Relaxed structures from a DFT study of CH2NC(CH3)NC adsorbed on Co/Si-terminated CoSi(100)

They can include metastable forms and reference structures, such as a clean host or a free molecule. Learned potentials proposed many of the starting structures, and made any amorphous part.

A slab (C4Co48H5N2Si48), relaxed in rev-vdW-DF2 with the first 48 atoms held:
107
Lattice="12.4992 0 0 -3.1248 9.3744 0 0 0 25" pbc="T T F"
Co 0 2.219 6
Co 6.25 2.219 6
Co 3.125 5.344 6
Co 9.374 5.344 6
Co 0 8.469 6
Co 6.25 8.469 6
Si 0.983 0 6.055
Si 7.232 0 6.055
Si 4.107 3.125 6.055
Si 10.357 3.125 6.055
Si 0.983 6.25 6.055
Si 7.232 6.25 6.055
Si 4.687 0.58 6.874
Si 10.937 0.58 6.874
Co 2.468 1.562 6.929
Co 8.718 1.562 6.929
Si 1.562 3.704 6.874
Si 7.812 3.704 6.874
Co -0.657 4.687 6.929
Co 5.593 4.687 6.929
Si -1.562 6.829 6.874
Si 4.687 6.829 6.874
Co 2.468 7.812 6.929
Co 8.718 7.812 6.929
Co 4.687 2.468 8.21
Co 10.937 2.468 8.21
Co 1.562 5.593 8.21
Co 7.812 5.593 8.21
Co -1.562 8.718 8.21
Co 4.687 8.718 8.21
Si 0.58 1.562 8.264
Si 6.829 1.562 8.264
Si 3.704 4.687 8.264
Si 9.954 4.687 8.264
Si 0.58 7.812 8.264
Si 6.829 7.812 8.264
Co 5.344 0 9.139
Co 11.594 0 9.139
Si 3.125 0.983 9.084
Si 9.374 0.983 9.084
Co 2.219 3.125 9.139
Co 8.469 3.125 9.139
Si 0 4.107 9.084
Si 6.25 4.107 9.084
Co -0.906 6.25 9.139
Co 5.344 6.25 9.139
Si 3.125 7.232 9.084
Si 9.374 7.232 9.084
Co 0.027 2.219 10.412
Co 6.262 2.216 10.424
Co 3.134 5.335 10.431
Co 9.384 5.342 10.419
Co 0.015 8.477 10.423
Co 6.257 8.475 10.431
Si 0.989 0.008 10.492
Si 7.23 0.005 10.511
Si 4.109 3.119 10.498
Si 10.361 3.124 10.482
Si 0.981 6.241 10.496
Si 7.228 6.25 10.484
Si 4.697 0.572 11.311
Si 10.953 0.563 11.29
Co 2.494 1.556 11.329
Si 1.578 3.68 11.331
Si 7.82 3.697 11.305
Co -0.645 4.659 11.3
Co 5.604 4.653 11.317
Si -1.557 6.838 11.281
Si 4.687 6.811 11.31
Co 2.476 7.778 11.312
Co 8.731 7.784 11.301
Co 8.72 1.573 11.351
Co 4.755 2.491 12.63
Co 11.012 2.469 12.57
Co 1.574 5.579 12.613
Co 7.841 5.6 12.592
Co -1.518 8.748 12.61
Co 4.728 8.723 12.629
Si 0.619 1.544 12.832
Si 3.698 4.637 12.839
Si 9.979 4.713 12.778
Si 6.858 7.768 12.846
Si 6.89 1.555 12.908
Si 0.618 7.8 12.879
Co -0.932 6.228 13.363
Co 5.324 6.171 13.422
Co 2.226 9.325 13.399
Co 8.46 9.316 13.398
Si 3.234 0.939 13.5
Si 9.484 0.898 13.451
Co 8.59 3.074 13.55
Si 0.023 4.081 13.539
Si 6.356 4.065 13.479
Si 3.196 7.168 13.469
Si 9.463 7.195 13.456
Co 2.209 3.007 13.558
C 9.532 3.216 15.014
N 0.086 3.61 15.333
C 1.532 3.325 15.432
H 2.069 4.228 15.765
N 10.354 3.271 15.927
H 1.724 2.485 16.111
C -0.816 3.218 16.207
H -0.21 1.594 17.461
C -0.435 2.671 17.546
H 0.46 3.169 17.941
H 11.226 2.787 18.241

A slab (C4Co48H5N2Si48), relaxed in rev-vdW-DF2 with the first 48 atoms held:
107
Lattice="12.4992 0 0 -3.1248 9.3744 0 0 0 25" pbc="T T F"
Co 0 2.219 6
Co 6.25 2.219 6
Co 3.125 5.344 6
Co 9.374 5.344 6
Co 0 8.469 6
Co 6.25 8.469 6
Si 0.983 0 6.055
Si 7.232 0 6.055
Si 4.107 3.125 6.055
Si 10.357 3.125 6.055
Si 0.983 6.25 6.055
Si 7.232 6.25 6.055
Si 4.687 0.58 6.874
Si 10.937 0.58 6.874
Co 2.468 1.562 6.929
Co 8.718 1.562 6.929
Si 1.562 3.704 6.874
Si 7.812 3.704 6.874
Co -0.657 4.687 6.929
Co 5.593 4.687 6.929
Si -1.562 6.829 6.874
Si 4.687 6.829 6.874
Co 2.468 7.812 6.929
Co 8.718 7.812 6.929
Co 4.687 2.468 8.21
Co 10.937 2.468 8.21
Co 1.562 5.593 8.21
Co 7.812 5.593 8.21
Co -1.562 8.718 8.21
Co 4.687 8.718 8.21
Si 0.58 1.562 8.264
Si 6.829 1.562 8.264
Si 3.704 4.687 8.264
Si 9.954 4.687 8.264
Si 0.58 7.812 8.264
Si 6.829 7.812 8.264
Co 5.344 0 9.139
Co 11.594 0 9.139
Si 3.125 0.983 9.084
Si 9.374 0.983 9.084
Co 2.219 3.125 9.139
Co 8.469 3.125 9.139
Si 0 4.107 9.084
Si 6.25 4.107 9.084
Co -0.906 6.25 9.139
Co 5.344 6.25 9.139
Si 3.125 7.232 9.084
Si 9.374 7.232 9.084
Co 0.026 2.221 10.424
Co 6.265 2.221 10.423
Co 3.136 5.34 10.428
Co 9.381 5.336 10.414
Co 0.013 8.46 10.427
Co 6.257 8.482 10.427
Si 7.233 0.011 10.501
Si 4.112 3.124 10.498
Si 10.365 3.117 10.472
Si 7.224 6.245 10.488
Si 0.983 6.253 10.498
Si -2.136 9.364 10.494
Si 4.694 0.563 11.306
Si 10.946 0.57 11.304
Co 2.494 1.523 11.314
Si 1.59 3.691 11.298
Si 7.806 3.685 11.333
Co -0.637 4.67 11.32
Co 5.602 4.662 11.329
Si -1.548 6.806 11.313
Si 4.684 6.833 11.295
Co 2.476 7.788 11.315
Co 8.72 7.792 11.287
Co 8.732 1.571 11.351
Co 4.746 2.485 12.608
Co 11.011 2.481 12.582
Co 1.59 5.606 12.62
Co 7.832 5.598 12.597
Co -1.53 8.678 12.617
Co 4.726 8.758 12.616
Si 9.948 4.63 12.706
Si 0.636 1.511 12.843
Si 6.868 1.57 12.848
Si 3.733 4.676 12.867
Si 0.589 7.751 12.903
Si 6.853 7.814 12.851
Co 2.236 3.052 13.402
Si 0.132 3.989 13.446
Co 5.323 6.238 13.379
Si 9.38 7.193 13.433
Co 2.205 9.324 13.41
Co 8.465 9.33 13.413
Si 3.227 0.924 13.467
Si 9.491 0.955 13.5
Co 8.54 3.061 13.537
Si 3.21 7.204 13.464
Si 6.277 4.097 13.603
Co -0.972 6.037 13.581
C -1.669 5.384 15.058
N 8.159 3.728 15.34
C 6.698 3.668 15.478
H 6.362 2.638 15.671
N 10.131 4.852 15.907
H 6.282 4.354 16.23
C 8.842 4.462 16.181
H 7.792 5.947 17.328
C 8.302 4.982 17.484
H 7.589 4.287 17.944
H 9.139 5.157 18.169

A slab (C4Co48H5N2Si48), relaxed in rev-vdW-DF2 with the first 48 atoms held:
107
Lattice="12.4992 0 0 -3.1248 9.3744 0 0 0 25" pbc="T T F"
Co 0 2.219 6
Co 6.25 2.219 6
Co 3.125 5.344 6
Co 9.374 5.344 6
Co 0 8.469 6
Co 6.25 8.469 6
Si 0.983 0 6.055
Si 7.232 0 6.055
Si 4.107 3.125 6.055
Si 10.357 3.125 6.055
Si 0.983 6.25 6.055
Si 7.232 6.25 6.055
Si 4.687 0.58 6.874
Si 10.937 0.58 6.874
Co 2.468 1.562 6.929
Co 8.718 1.562 6.929
Si 1.562 3.704 6.874
Si 7.812 3.704 6.874
Co -0.657 4.687 6.929
Co 5.593 4.687 6.929
Si -1.562 6.829 6.874
Si 4.687 6.829 6.874
Co 2.468 7.812 6.929
Co 8.718 7.812 6.929
Co 4.687 2.468 8.21
Co 10.937 2.468 8.21
Co 1.562 5.593 8.21
Co 7.812 5.593 8.21
Co -1.562 8.718 8.21
Co 4.687 8.718 8.21
Si 0.58 1.562 8.264
Si 6.829 1.562 8.264
Si 3.704 4.687 8.264
Si 9.954 4.687 8.264
Si 0.58 7.812 8.264
Si 6.829 7.812 8.264
Co 5.344 0 9.139
Co 11.594 0 9.139
Si 3.125 0.983 9.084
Si 9.374 0.983 9.084
Co 2.219 3.125 9.139
Co 8.469 3.125 9.139
Si 0 4.107 9.084
Si 6.25 4.107 9.084
Co -0.906 6.25 9.139
Co 5.344 6.25 9.139
Si 3.125 7.232 9.084
Si 9.374 7.232 9.084
Co 0.014 2.211 10.422
Co 6.257 2.224 10.424
Co 3.138 5.34 10.426
Co 9.386 5.336 10.422
Co 0.009 8.47 10.427
Co 6.262 8.472 10.425
Si 7.234 0.002 10.483
Si 4.113 3.13 10.504
Si 10.36 3.125 10.488
Si 7.231 6.235 10.501
Si 0.982 6.251 10.494
Si -2.141 9.373 10.498
Si 4.687 0.587 11.306
Si 10.956 0.555 11.294
Co 2.493 1.539 11.315
Co 8.72 1.555 11.336
Si 1.563 3.693 11.301
Si 7.828 3.694 11.297
Co -0.636 4.659 11.304
Co 5.609 4.683 11.347
Si -1.558 6.816 11.301
Si 4.686 6.828 11.304
Co 2.471 7.804 11.296
Co 8.731 7.765 11.316
Co 4.759 2.522 12.645
Co 10.987 2.467 12.588
Co 1.611 5.623 12.616
Co 7.832 5.55 12.629
Co -1.523 8.732 12.614
Co 4.724 8.741 12.599
Si 6.853 1.538 12.82
Si 9.99 4.649 12.841
Si 3.725 4.681 12.805
Si 6.841 7.731 12.822
Si 0.608 1.538 12.858
Si 0.604 7.805 12.855
Si 9.5 0.866 13.445
Co 2.208 3.08 13.403
Co -0.918 6.191 13.401
Co 2.198 9.347 13.417
Co 8.463 9.287 13.395
Si 3.222 0.964 13.474
Co 8.535 2.977 13.531
Si 0.094 4.069 13.47
Si 3.168 7.244 13.457
Si 9.466 7.157 13.468
Si 6.342 4.052 13.602
Co 5.231 6.23 13.553
C 8.227 3.044 15.197
C 4.92 5.404 15.35
N 5.913 4.324 15.393
H 3.911 5.02 15.569
H 5.181 6.207 16.061
N 7.74 3.25 16.324
C 6.607 4.01 16.468
C 6.255 4.502 17.828
H 5.169 4.601 17.952
H 6.704 5.496 17.998
H 6.667 3.817 18.578

A slab (C4Co48H5N2Si48), relaxed in rev-vdW-DF2 with the first 48 atoms held:
107
Lattice="12.4992 0 0 -3.1248 9.3744 0 0 0 25" pbc="T T F"
Co 0 2.219 6
Co 6.25 2.219 6
Co 3.125 5.344 6
Co 9.374 5.344 6
Co 0 8.469 6
Co 6.25 8.469 6
Si 0.983 0 6.055
Si 7.232 0 6.055
Si 4.107 3.125 6.055
Si 10.357 3.125 6.055
Si 0.983 6.25 6.055
Si 7.232 6.25 6.055
Si 4.687 0.58 6.874
Si 10.937 0.58 6.874
Co 2.468 1.562 6.929
Co 8.718 1.562 6.929
Si 1.562 3.704 6.874
Si 7.812 3.704 6.874
Co -0.657 4.687 6.929
Co 5.593 4.687 6.929
Si -1.562 6.829 6.874
Si 4.687 6.829 6.874
Co 2.468 7.812 6.929
Co 8.718 7.812 6.929
Co 4.687 2.468 8.21
Co 10.937 2.468 8.21
Co 1.562 5.593 8.21
Co 7.812 5.593 8.21
Co -1.562 8.718 8.21
Co 4.687 8.718 8.21
Si 0.58 1.562 8.264
Si 6.829 1.562 8.264
Si 3.704 4.687 8.264
Si 9.954 4.687 8.264
Si 0.58 7.812 8.264
Si 6.829 7.812 8.264
Co 5.344 0 9.139
Co 11.594 0 9.139
Si 3.125 0.983 9.084
Si 9.374 0.983 9.084
Co 2.219 3.125 9.139
Co 8.469 3.125 9.139
Si 0 4.107 9.084
Si 6.25 4.107 9.084
Co -0.906 6.25 9.139
Co 5.344 6.25 9.139
Si 3.125 7.232 9.084
Si 9.374 7.232 9.084
Co 0.013 2.217 10.416
Co 6.267 2.208 10.422
Co 3.137 5.335 10.427
Co 9.382 5.358 10.432
Co 0.023 8.473 10.424
Co 6.26 8.463 10.418
Si 0.99 0.004 10.486
Si 4.113 3.126 10.492
Si 10.353 3.131 10.478
Si 0.987 6.25 10.487
Si 7.23 6.257 10.509
Si 4.114 9.365 10.498
Si 4.718 0.562 11.291
Si 10.938 0.575 11.295
Co 8.736 1.537 11.308
Co 2.476 1.574 11.345
Si 1.576 3.698 11.316
Si 7.811 3.693 11.308
Co -0.655 4.672 11.287
Co 5.605 4.653 11.313
Si -1.558 6.825 11.303
Si 4.699 6.811 11.305
Co 2.496 7.773 11.316
Co 8.71 7.829 11.363
Co 4.738 2.463 12.602
Co 10.978 2.484 12.588
Co 1.582 5.572 12.603
Co 7.852 5.608 12.626
Co -1.501 8.734 12.59
Co 4.755 8.728 12.624
Si 0.6 1.559 12.741
Si 9.977 4.675 12.843
Si 0.623 7.766 12.842
Si 6.862 1.542 12.852
Si 3.712 4.631 12.87
Si 6.875 7.788 12.916
Si 3.267 0.86 13.428
Co 8.467 3.064 13.419
Si 0.007 4.096 13.435
Co -0.928 6.215 13.42
Co 5.323 6.18 13.405
Co 2.239 9.296 13.396
Si 9.46 0.949 13.46
Si 6.337 4.062 13.48
Si 3.227 7.161 13.471
Si 9.474 7.188 13.492
Co 8.553 9.337 13.546
Co 2.228 2.993 13.659
C 12.224 0.547 15.087
N 1.838 2.629 15.456
C 2.821 3.611 15.458
H 2.518 4.623 15.748
H 3.828 3.306 15.765
N 0.22 1.081 16.071
C 1.166 2.024 16.386
C 1.366 2.306 17.842
H 2.146 3.058 17.998
H 0.421 2.66 18.282
H 1.639 1.378 18.366

A slab (C4Co48H5N2Si48), relaxed in rev-vdW-DF2 with the first 48 atoms held:
107
Lattice="12.4992 0 0 -3.1248 9.3744 0 0 0 25" pbc="T T F"
Co 0 2.219 6
Co 6.25 2.219 6
Co 3.125 5.344 6
Co 9.374 5.344 6
Co 0 8.469 6
Co 6.25 8.469 6
Si 0.983 0 6.055
Si 7.232 0 6.055
Si 4.107 3.125 6.055
Si 10.357 3.125 6.055
Si 0.983 6.25 6.055
Si 7.232 6.25 6.055
Si 4.687 0.58 6.874
Si 10.937 0.58 6.874
Co 2.468 1.562 6.929
Co 8.718 1.562 6.929
Si 1.562 3.704 6.874
Si 7.812 3.704 6.874
Co -0.657 4.687 6.929
Co 5.593 4.687 6.929
Si -1.562 6.829 6.874
Si 4.687 6.829 6.874
Co 2.468 7.812 6.929
Co 8.718 7.812 6.929
Co 4.687 2.468 8.21
Co 10.937 2.468 8.21
Co 1.562 5.593 8.21
Co 7.812 5.593 8.21
Co -1.562 8.718 8.21
Co 4.687 8.718 8.21
Si 0.58 1.562 8.264
Si 6.829 1.562 8.264
Si 3.704 4.687 8.264
Si 9.954 4.687 8.264
Si 0.58 7.812 8.264
Si 6.829 7.812 8.264
Co 5.344 0 9.139
Co 11.594 0 9.139
Si 3.125 0.983 9.084
Si 9.374 0.983 9.084
Co 2.219 3.125 9.139
Co 8.469 3.125 9.139
Si 0 4.107 9.084
Si 6.25 4.107 9.084
Co -0.906 6.25 9.139
Co 5.344 6.25 9.139
Si 3.125 7.232 9.084
Si 9.374 7.232 9.084
Co 0.005 2.208 10.425
Co 6.254 2.213 10.42
Co 3.134 5.342 10.428
Co 9.39 5.342 10.415
Co 0.017 8.467 10.425
Co 6.264 8.488 10.435
Si 7.241 0.006 10.513
Si 4.103 3.121 10.495
Si 10.353 3.11 10.499
Si 0.984 6.248 10.497
Si 7.235 6.255 10.477
Si -2.141 9.373 10.49
Si 4.694 0.571 11.306
Si 10.958 0.55 11.342
Co 2.486 1.531 11.317
Si 1.56 3.686 11.305
Si 7.812 3.704 11.285
Co -0.644 4.644 11.307
Co 5.593 4.675 11.289
Si -1.547 6.81 11.296
Si 4.691 6.839 11.303
Co 2.497 7.79 11.312
Co 8.743 7.786 11.302
Co 8.711 1.568 11.366
Co 10.951 2.446 12.62
Co 4.742 2.501 12.627
Co 1.604 5.607 12.611
Co 7.848 5.595 12.582
Co -1.504 8.726 12.597
Co 4.778 8.768 12.662
Si 0.58 1.503 12.846
Si 6.854 1.543 12.843
Si 3.721 4.678 12.847
Si 9.982 4.66 12.836
Si 6.88 7.791 12.814
Si 0.618 7.791 12.85
Co 2.195 3.057 13.406
Si 6.292 4.108 13.431
Co -0.902 6.178 13.395
Co 5.334 6.215 13.404
Co 2.212 9.328 13.411
Si 3.224 0.938 13.469
Co 8.448 3.076 13.544
Si 0.082 4.046 13.469
Si 9.497 7.136 13.461
Si 3.231 7.208 13.469
Co 8.528 9.183 13.532
Si 9.491 0.946 13.646
C 8.472 2.797 15.217
N 9.838 0.584 15.442
C 7.845 9.022 15.4
H 7.517 8.011 15.69
H 8.651 9.356 16.075
N 8.653 2.342 16.363
C 9.481 1.256 16.515
C 9.991 0.939 17.877
H 10.952 1.453 18.049
H 7.038 9.236 17.999
H 9.278 1.302 18.625
